Crystal record: Mg4P2ClI (R-3m)

Mg4P2ClI was derived from Ca4N2ClI (R-3m; itself a constructed crystal) by replacing N by P, then replacing Ca by Mg.

Structure relaxed by r2SCAN in the program VASP. Also run on that structure: the hybrid HSE06 (VASP). Relaxed separately: PBEsol (VASP) and the machine-learned potential PET-MAD-S 1.6.

Computing times, on virtual CPUs of a shared Intel Xeon server
Method | k-points | One run
r2SCAN (VASP) | 12×12×12 | 4.1 min on 12 CPUs
PBEsol (VASP) | 12×12×12 | 3 min on 2 CPUs
HSE06 (VASP) | 7×7×7 | 33 min on 16 CPUs
PET-MAD-S 1.6 | n/a | under 1 s on 1 CPU
One run is the wall time to compute the 8-atom cell from scratch, at fixed geometry with those k-points, plus any analysis of its bands, orbitals and charges, which differs between methods.

A machine-learned potential finds that this structure, once disturbed, distorts and gains at least 27 meV per atom. Spin-orbit coupling is left out of the properties listed below, though the crystal holds I. The formation energy's elemental references include the I2 molecule and orthorhombic P.

{"space_group": "R-3m (No. 166, hexagonal axes)", "abc_angstrom": [3.935, 3.935, 39.144], "angles": [90, 90, 120], "sites": [["P", "6c", 0, 0, 0.2455], ["Cl", "3b", 0, 0, 0.5], ["Mg", "6c", 0, 0, 0.118], ["Mg", "6c", 0, 0, 0.3909], ["I", "3a", 0, 0, 0]]}

At 0 K, PET-MAD-S 1.6 finds it unstable, with imaginary vibration at the zone centre (down to 75i cm⁻¹).

Property | r2SCAN | HSE06 | PBEsol | PET-MAD-S 1.6
Band gap (eV) | 1.58 | 1.80 | 0.96 | n/a
Formation energy (eV/atom) | −1.069 | n/a | −0.936 | −1.078
Volume per atom (Å³) | 21.87 | n/a | 21.50 | 21.82
Harmonic-mean electron mass (m_e) | 0.330 | n/a | 0.306 | n/a
Harmonic-mean hole mass (m_e) | 0.46 | n/a | 0.37 | n/a

In r2SCAN the gap is indirect; the valence edge is mainly P p; the conduction edge is mainly Mg s.